Relaxed structures: amorphous As35Ge15Se50

A learned potential made each cell by melting and quenching, and DFT then relaxed it at 0 K.

A cell of the glass, with its volume free (As34Ge15Se49), relaxed in r2SCAN+rVV10:
98
Lattice="14.058 0 0 0 14.058 0 0 0 14.058" pbc="T T T"
Se 8.282 10.816 0.04
Se 1.003 2.807 0.269
Se 1.613 6.911 0.513
As 0.824 10.46 0.451
Se 3.723 13.889 0.51
Se 11.154 3.603 0.701
As 13.222 6.995 0.75
Se 12.221 0.287 1.092
As 10.121 1.504 1.316
Se 4.026 10.392 1.504
Se 8.704 5.682 1.72
As 4.589 3.543 1.789
Se 0.81 12.343 1.948
Ge 6.584 6.73 2.126
As 11.318 9.757 2.067
Se 6.641 0.445 2.331
As 6.895 2.834 2.409
As 3.216 12.462 2.38
As 13.507 8.709 2.511
As 4.496 5.733 2.947
Se 6.989 8.931 2.858
Se 9.11 11.922 3.346
Se 13.772 4.696 3.393
As 11.523 11.86 3.453
As 4.73 9.402 3.624
Se 10.053 1.768 3.735
Ge 8.422 0.063 3.883
As 3.24 3.083 3.856
Ge 13.449 6.948 4.212
Se 9.741 7.477 4.496
Se 3.912 0.924 4.595
As 5.628 11.419 4.811
Se 0.059 1.551 4.952
Se 6.729 3.535 4.966
Se 1.619 7.39 4.98
As 4.596 4.7 5.188
Se 0.175 11.083 5.224
As 0.765 3.851 5.429
As 11.363 4.661 5.734
As 11.907 11.073 5.822
As 11.674 7.059 5.95
Ge 5.766 1.542 5.999
As 3.513 12.156 5.977
Se 7.552 14.055 6.124
Se 6.163 7.773 6.413
Ge 1.093 9.214 6.425
As 11.56 13.516 6.439
Ge 8.522 8.054 6.466
As 1.201 0.399 6.775
Se 8.625 10.359 6.848
As 6.187 10.169 6.931
Se 13.239 4.376 7.217
As 9.397 4.711 7.295
Se 3.169 10.054 7.284
Se 2.248 2.27 7.949
Se 3.019 6.131 7.948
As 13.145 0.339 8.129
Ge 4.479 1.359 8.119
Se 4.445 13.016 8.109
Se 13.8 8.511 8.172
Se 10.012 13.309 8.244
Se 9.462 6.911 8.322
As 1.083 6.542 9.043
Se 10.538 3.586 9.062
Se 6.674 4.016 9.231
Ge 4.098 8.369 9.487
Se 13.554 12.425 9.477
Ge 11.244 12.115 9.907
Se 10.743 9.826 10.186
As 5.375 2.264 10.288
As 7.304 0.692 10.385
As 8.305 10.083 10.405
Ge 8.696 3.84 10.545
As 13.935 3.416 10.575
Se 4.955 10.519 10.556
Se 5.726 7.076 10.791
Se 1.881 8.1 10.959
Se 2.565 0.674 11.392
Se 12.472 1.793 11.533
Se 3.285 4.58 11.82
Se 13.383 5.392 11.847
Se 9.13 5.795 11.846
Se 10.427 13.22 11.87
Ge 1.739 2.803 12.044
Ge 8.417 11.946 12.038
As 8.642 1.945 12.057
Se 6.475 13.329 12.124
Ge 1.575 6.173 12.335
As 5.504 8.967 12.297
Se 1.716 11.475 12.459
As 7.997 8.904 12.598
Se 12.361 8.469 13.084
Se 6.861 2.978 13.36
As 1.605 13.676 13.384
Ge 7.718 5.203 13.636
Ge 12.841 2.171 13.858
Se 5.721 6.465 13.955
As 12.386 10.683 14.038

A cell of the glass, with its volume free (As36Ge15Se51), relaxed in r2SCAN+rVV10:
102
Lattice="14.2215 0 0 0 14.2215 0 0 0 14.2215" pbc="T T T"
Se 9.392 1.728 0.059
Se 6.925 12.62 0.12
Ge 1.057 1.457 0.169
Ge 1.551 5.152 0.27
As 9.257 9.833 0.278
As 14.028 11.847 0.552
As 8.746 3.988 0.734
Ge 7.387 0.669 0.784
Se 13.024 1.247 0.836
Se 3.795 5.469 0.914
As 8.782 7.517 1.008
As 11.18 6.796 1.167
As 4.188 0.513 1.423
As 1.679 8.979 1.475
Se 5.99 9.448 1.748
As 11.246 10.011 1.719
As 10.896 4.472 1.922
As 7.814 11.131 1.869
Se 2.338 1.879 2.109
Se 10.792 12.38 2.152
Se 0.256 4.99 2.262
As 3.475 7.427 2.299
Se 7.43 0.946 3.141
Se 2.76 10.235 3.465
As 5.127 1.312 3.595
Ge 1.833 6.2 3.653
Se 6.256 6.049 3.763
Ge 6.721 8.42 3.788
Se 10.188 5.144 4.121
Se 9.062 8.84 4.121
Se 10.503 1.415 4.17
Se 4.732 13.28 4.383
Ge 10.862 12.326 4.575
As 12.412 0.027 4.706
Se 2.767 4.333 4.803
Se 0.224 7.52 4.879
As 2.379 13.42 4.931
Ge 1.24 9.632 5.141
Ge 11.081 3.361 5.409
Se 11.856 10.339 5.468
Se 8.677 12.595 5.488
Se 13.441 3.584 5.579
Se 5.905 9.739 5.608
As 7.736 3.207 5.746
As 13.91 11.476 5.673
Ge 8.212 10.281 5.843
As 6.504 5.416 6.069
Se 2.353 1.286 6.152
As 4.162 4.768 6.738
Se 6.481 1.578 7.007
Ge 0.109 1.8 6.965
Se 12.619 0.151 7.106
Se 3.899 7.122 7.103
Ge 3.068 12.387 7.094
Se 9.579 3.612 7.278
Se 2.398 9.939 7.337
Se 11.63 6.799 7.36
Se 5.354 12.57 7.64
Se 9.147 9.733 7.93
As 8.285 7.502 7.989
As 13.544 8.054 8.059
Ge 0.355 11.209 8.101
As 0.674 5.965 8.402
Se 1.659 13.079 8.861
Se 0.653 2.443 9.126
Ge 2.792 6.867 9.237
As 8.01 12.964 9.219
As 6.414 2.316 9.326
As 10.23 6.532 9.323
Se 10.337 12.355 9.372
As 12.686 3.687 9.598
Se 6.678 7.933 9.775
Se 4.235 1.496 9.936
As 4.883 11.836 9.944
Se 13.408 10.866 10.098
Se 10.274 1.804 10.267
Se 3.843 5.189 10.524
Se 13.947 5.529 10.545
As 13.118 8.439 10.471
Se 10.727 8.558 10.502
Se 2.593 8.908 10.519
As 6.27 5.699 10.574
Se 7.088 11.256 10.655
As 7.433 0.543 10.85
Ge 11.092 13.929 10.961
As 5.124 13.919 11.272
Se 13.447 14.083 11.351
As 11.801 2.994 11.673
As 9.539 4.824 12.727
As 3.075 8.022 12.7
As 8.485 7.071 12.829
Se 1.249 3.373 12.932
Se 6.234 6.229 12.915
As 1.367 11.672 12.889
Se 2.21 14.004 13.031
Se 10.473 13.113 13.133
Se 11.657 5.88 13.229
Se 0.867 7.24 13.477
Ge 12.745 13.605 13.589
Se 12.661 10.072 13.954
As 3.113 10.179 14.029
Se 5.535 1.921 14.181

A cell of the glass, with its volume free (As34Ge15Se49), relaxed in r2SCAN+rVV10:
98
Lattice="14.0906 0 0 0 14.0906 0 0 0 14.0906" pbc="T T T"
As 13.354 0.244 0.092
Ge 2.456 4.999 0.116
As 9.091 1.284 0.374
Se 8.333 8.509 0.388
Se 7.644 3.287 0.5
As 8.056 11.961 0.529
As 0.926 12.518 0.639
Se 1.915 7.222 0.838
Ge 6.077 8.998 0.933
Se 2.895 13.876 1.051
Se 5.843 11.328 1.33
Se 1.815 3.318 1.639
Se 12.82 9.251 1.566
Ge 12.099 11.482 1.955
Se 11.331 3.139 2.303
As 13.62 0.738 2.531
As 5.715 2.118 2.741
Se 5.509 7.525 2.698
Se 2.603 10.176 2.741
Ge 3.146 7.84 2.83
Se 12.6 6.186 2.88
As 14.063 12.469 2.99
As 11.042 8.612 3.088
As 8.09 1.47 3.308
Se 9.01 5.842 3.318
Se 10.246 11.015 3.338
As 11.315 0.981 3.36
Ge 0.908 5.231 3.361
Se 7.622 13.3 3.752
As 5.274 4.288 3.854
As 11.073 4.754 4.068
Se 4.365 0.989 4.449
Ge 7.594 4.571 4.75
Se 2.35 6.755 4.751
Se 0.655 3.344 4.994
Ge 3.109 10.872 4.973
Se 5.455 11.008 5.264
Se 8.492 2.497 5.418
Se 11.886 8.27 5.354
Ge 6.02 13.379 5.525
As 12.387 0.704 5.662
Se 2.304 12.991 5.701
As 4.701 3.026 5.919
Se 8.617 9.879 6.397
As 11.044 10.237 6.396
Se 5.366 8.164 6.477
Se 1.766 9.557 6.489
As 2.351 3.7 6.635
Se 10.31 13.879 6.608
Se 7.669 5.5 6.969
As 5.317 5.725 7.01
Se 12.387 2.563 7.244
Ge 1.425 11.693 7.526
Se 2.436 1.466 7.579
Se 6.729 14.002 7.557
Se 13.277 12.428 7.677
As 4.444 9.254 8.331
Ge 10.794 1.252 8.43
As 7.883 10.989 8.381
Ge 11.151 9.226 8.647
Se 9.976 7.154 8.733
As 3.036 7.227 8.803
Se 8.989 2.671 8.991
Se 13.621 5.523 9.126
Se 4.827 5.692 9.341
Se 13.361 9.418 9.524
As 1.254 1.638 9.64
Ge 13.791 13.77 9.585
Se 6.523 8.934 9.726
Se 9.852 11.012 9.697
As 2.31 11.335 9.815
As 4.241 12.88 9.798
Se 11.642 0.23 10.412
Ge 14.067 7.384 10.543
As 12.146 4.347 10.604
Ge 10.44 6.188 10.856
Se 4.51 2.27 10.967
Se 2.302 7.813 10.973
As 2.925 0.476 11.102
As 8.217 2.181 11.188
Se 0.594 12.294 11.238
Se 8.195 13.84 11.185
Se 8.324 5.439 11.659
Ge 6.134 10.032 11.863
Se 4.792 12.023 12.029
Se 1.339 4.453 12.15
Se 11.072 7.794 12.512
As 10.278 2.384 12.582
As 13.138 4.716 12.864
As 13.324 7.178 12.861
As 8.448 10.274 12.863
Se 4.854 8.425 13.073
As 4.653 2.332 13.389
As 7.243 13.977 13.378
As 9.476 4.535 13.634
Se 4.728 4.748 13.658
As 2.225 1.703 13.835
Se 11.558 12.721 14.044

A cell of the glass, with its volume free (As36Ge15Se51), relaxed in r2SCAN+rVV10:
102
Lattice="14.3317 0 0 0 14.3317 0 0 0 14.3317" pbc="T T T"
Se 3.899 6.406 0.077
Ge 1.387 12.541 0.44
As 12.759 6.926 0.79
Se 1.682 0.53 0.994
Se 5.536 9.015 1.126
Se 0.533 5.796 1.247
Se 12.411 1.513 1.422
Se 9.305 8.867 1.641
Se 13.328 9.145 1.556
As 4.343 11.797 1.749
As 8.204 6.731 1.874
Se 7.735 12.288 2.085
Se 2.131 11.102 2.168
As 9.353 3.479 2.315
Ge 7.341 9.974 2.413
Ge 0.018 0.866 2.641
Se 4.425 14.045 2.716
As 10.203 5.708 2.876
Se 5.258 4.047 3.278
As 11.27 2.25 3.38
As 3.867 7.676 3.747
As 7.551 0.884 3.775
Se 14.194 13.155 3.792
As 6.259 13.115 3.891
As 12.93 4.062 4.005
As 10.53 13.647 3.977
Se 0.548 2.638 4.149
Se 10.515 11.246 4.204
Se 1.512 7.631 4.328
Se 7.209 9.331 4.715
Ge 5.853 2.341 4.889
As 5.251 5.869 4.895
Se 9.062 5.53 4.995
Ge 4.927 9.177 5.431
As 12.575 13.84 5.447
Se 8.893 0.074 5.614
Se 3.899 1.096 5.581
Se 3.697 11.195 5.643
As 12.422 11.363 5.665
Se 11.929 8.067 5.895
As 3.31 4.987 6.093
Ge 10.928 5.933 6.389
As 12.58 4.112 6.507
As 1.405 8.546 6.562
Se 10.775 2.519 6.835
Se 6.756 3.379 6.829
Ge 3.137 7.048 7.412
Se 5.254 8.162 7.603
Se 1.386 2.618 7.77
Se 11.376 11.436 7.834
Se 1.858 13.385 7.793
As 3.685 1.775 7.871
As 4.717 4.037 7.889
As 0.039 6.877 7.874
Ge 3.748 11.946 7.94
Ge 11.469 9.066 8.06
As 9.128 8.233 8.246
Se 7.286 11.168 8.366
As 0.626 11.337 8.409
As 5.897 13.176 8.403
Se 9.764 5.941 8.477
Se 9.201 0.369 9.007
As 10.607 2.411 9.271
Se 1.925 6.52 9.415
Se 13.359 8.458 9.413
As 2.71 10.236 9.428
As 12.646 1.062 9.762
As 1.582 3.258 10.053
Se 12.6 4.77 10.051
Se 6.556 2.482 10.459
Se 14.029 12.11 10.517
Se 8.571 8.311 10.581
Ge 7.865 10.597 10.612
Se 5.139 13.204 10.661
Se 2.161 1.048 11.009
Se 5.454 5.917 10.974
As 13.709 2.915 11.078
Se 10.002 11.533 11.116
Ge 9.683 13.873 11.163
Ge 1.749 11.328 11.436
Se 11.687 0.52 11.922
Ge 6.266 0.593 11.873
As 11.24 5.612 11.937
Ge 5.369 3.824 12.008
Se 6.181 10.69 12.29
As 4.524 7.635 12.465
Se 11.771 9.172 12.501
As 3.307 2.397 12.564
As 13.058 7.163 12.623
Se 1.27 9.355 12.754
Se 8.224 14.274 12.998
Se 3.08 12.539 13.057
As 6.675 8.55 13.371
As 1.758 5.813 13.501
Se 11.865 4.118 13.713
Ge 13.569 10.104 13.747
As 4.892 1.071 13.907
Se 13.469 12.443 13.92
Se 1.732 3.453 14.042
Se 8.494 5.777 13.966
As 9.535 3.572 14.143
Se 5.99 3.199 14.25

A cell of the glass, with its volume free (As34Ge15Se49), relaxed in r2SCAN+rVV10:
98
Lattice="14.1245 0 0 0 14.1245 0 0 0 14.1245" pbc="T T T"
Se 9.388 13.322 0.249
Se 0.445 4.997 0.361
Ge 12.343 5.878 0.394
As 0.314 13.662 0.377
Se 10.732 4.078 0.565
Ge 5.735 2.356 0.689
Se 12.535 0.982 0.951
Se 3.581 12.383 1.173
As 9.117 1.303 1.306
Se 9.206 9.89 1.499
As 3.881 3.704 1.684
As 2.023 7.21 1.816
As 0.007 8.721 1.847
As 8.139 12.038 1.93
As 2.171 2.001 2.157
As 6.912 0.933 2.313
Se 12.226 7.293 2.286
Ge 0.584 3.987 2.551
Se 3.612 8.788 2.907
Ge 2.918 11.062 3.078
As 12.649 1.021 3.341
As 12.365 3.513 3.287
Se 7.511 4.938 3.293
As 10.161 0.614 3.487
As 0.515 11.551 3.46
As 9.852 12.274 3.728
Se 1.466 5.847 3.834
As 5.411 5.985 3.878
Ge 7.285 2.675 3.981
As 3.956 3.98 4.208
Se 14.112 9.309 4.183
Se 6.343 10.929 4.218
Se 8.871 8.662 4.634
As 4.302 12.149 4.801
Se 9.285 2.053 5.161
Se 5.387 2.383 5.329
As 10.434 7.01 5.338
As 7.986 12.292 5.43
Se 12.29 4.185 5.527
Se 0.907 12.703 5.52
Ge 0.561 4.329 6.105
Se 5.599 6.852 6.076
As 3.872 10.307 6.363
Ge 9.06 10.268 6.375
Se 11.393 10.664 6.538
As 12.151 8.399 6.684
Se 0.892 1.923 6.773
As 1.495 10.865 7.019
Se 9.232 5.921 7.109
Se 5.55 13.526 7.419
As 5.924 4.942 7.556
Se 0.299 5.973 7.907
Se 9.378 13.608 7.937
Se 3.55 4.494 8.021
Se 11.382 2.681 8.307
Se 7.994 9.539 8.359
As 4.64 11.525 8.433
Ge 13.532 1.684 8.535
Se 13.079 13.465 8.741
Se 2.348 12.258 8.79
As 9.143 7.447 8.945
As 12.253 5.778 8.995
As 11.523 8.143 9.027
Se 3.059 8.413 9.044
Ge 7.254 13.963 9.033
Ge 3.81 6.203 9.63
Se 6.177 6.221 9.629
Ge 10.933 13.48 9.73
Se 6.93 2.003 9.916
Se 0.612 2.543 10.402
Se 0.034 9.562 10.624
Se 10.96 11.256 10.556
Ge 11.095 2.907 10.654
Se 9.476 4.689 10.851
Se 6.996 12.725 10.994
As 13.562 5.787 11.101
Ge 2.346 9.217 11.178
Se 10.432 0.783 11.561
Se 2.842 5.478 11.659
As 13.116 3.444 11.917
As 6.486 9.361 11.88
Ge 12.956 11.221 11.92
Se 3.188 11.31 11.878
As 7.212 0.849 12.056
Se 13.999 13.389 12.125
As 8.867 8.444 12.161
Se 12.124 7.116 12.547
As 3.041 7.497 12.898
Se 5.484 7.487 13.016
Se 4.964 0.925 13.061
Se 6.961 3.675 13.169
Ge 9.05 4.891 13.213
As 9.653 10.558 13.337
Se 6.34 10.984 13.691
Se 11.998 10.409 13.944
Se 1.73 1.445 13.99
As 4.03 10.454 13.975
Se 8.602 7.074 14.087

A cell of the glass, with its volume free (As36Ge15Se51), relaxed in r2SCAN+rVV10:
102
Lattice="14.5196 0 0 0 14.5196 0 0 0 14.5196" pbc="T T T"
Se 8.321 13.158 -0.001
Se 7.61 2.367 0.692
Se 12.779 6.003 0.678
Se 9.885 8.381 0.724
As 3.567 11.139 0.703
Se 12.555 14.309 1.037
As 1.218 7.878 1.147
Se 0.105 2.992 1.246
As 14.489 11.008 1.242
As 6.311 13.617 1.274
Ge 7.141 4.627 1.351
As 11.184 3.23 1.724
Se 5.642 11.303 1.829
As 3.413 8.888 1.861
Ge 11.774 9.052 2.279
As 9.254 1.799 2.371
As 1.931 11.872 2.43
As 12.96 1.682 2.467
Se 8.976 5.511 2.54
Ge 12.937 12.437 2.495
As 1.629 5.882 2.618
Se 10.899 11.331 2.783
Se 5.324 4.602 2.915
As 0.048 9.179 2.926
As 4.698 2.327 3.101
As 1.209 14.138 3.288
Se 13.978 5.806 3.704
As 2.38 9.875 3.907
As 8.642 3.599 4.029
Se 6.445 0.899 4.215
Se 11.165 7.776 4.367
Se 2.993 3.042 4.627
Se 2.686 6.923 4.606
Se 6.386 7.412 4.574
Se 13.984 13.124 4.561
As 3.286 13.945 4.611
Se 8.372 10.68 4.908
Se 10.837 3.588 5.042
Ge 0.512 6.736 5.609
Ge 10.118 9.268 5.812
Se 9.614 14.353 5.75
As 6.473 5.588 6.1
Ge 7.092 9.067 6.107
As 5.342 12.033 6.058
As 3.397 1.286 6.219
Ge 7.397 0.541 6.381
Se 2.97 12.386 6.376
Se 0.468 8.948 6.472
Ge 10.151 1.974 6.641
Se 11.526 10.911 6.864
Se 1.203 1.233 7.144
Se 8.674 5.911 7.074
Se 0.116 5.021 7.169
Se 5.299 10.012 7.31
Se 8.008 2.466 7.633
As 8.79 8.218 7.658
Se 4.938 6.535 7.75
Ge 13.103 9.442 7.807
Se 6.239 13.539 7.769
Se 11.908 1.838 8.204
Se 12.037 7.559 8.765
Ge 13.985 6.247 9.089
As 11.377 4.01 9.198
Ge 1.892 1.49 9.416
Se 14.138 10.873 9.402
As 6.054 5.543 9.634
As 5.081 3.243 9.734
Se 3.413 10.292 9.823
As 9.216 13.554 9.865
Se 1.429 7.134 10.037
As 2.672 3.667 10.266
Se 3.491 14.442 10.303
Ge 1.266 9.466 10.373
As 8.541 11.188 10.365
Se 14.361 0.978 10.485
Se 13.381 4.422 10.47
Se 9.922 2.897 10.764
Se 7.581 0.367 11.023
Se 4.651 6.696 11.223
Se 11.206 13.745 11.162
As 11.526 10.046 11.279
As 1.797 13.019 11.293
Se 6.379 11.376 11.399
Se 6.096 3.165 11.922
Se 10.341 6.221 11.964
As 3.37 11.259 12.052
As 2.922 2.393 12.404
As 9.472 10.551 12.574
Ge 6.86 13.347 12.645
As 0.511 1.573 12.725
Se 1.396 9.948 12.697
Se 12.926 8.784 12.771
As 11.458 11.982 12.758
As 9.664 4.089 12.851
Ge 5.017 5.058 12.905
Se 1.313 13.926 13.481
Ge 11.379 7.303 13.79
Se 4.949 14.097 13.841
As 11.497 2.682 13.873
As 13.534 4.097 13.882
Se 2.966 4.354 13.905
Se 6.578 6.239 14.242
